Relaxed structures: Fe6ZnGe

In Fe6ZnGe, a fraction x of the Zn atoms was replaced by In. Every composition used one cell of 16 atoms with 2 of these sites, and the atoms and the lattice relaxed.

Fe12ZnInGe2 (I4/mmm), spin-polarized, relaxed in PBEsol (Quantum ESPRESSO):
{"group": "I4/mmm", "cell": {"a": 5.154, "c": 14.431}, "sites": [["Fe", "4c", 0, 0.5, 0], ["Fe", "4d", 0, 0.5, 0.25], ["Fe", "16m", 0.2443, 0.2443, 0.3717], ["Ge", "4e", 0, 0, 0.2467], ["In", "2a", 0, 0, 0], ["Zn", "2b", 0, 0, 0.5]]}
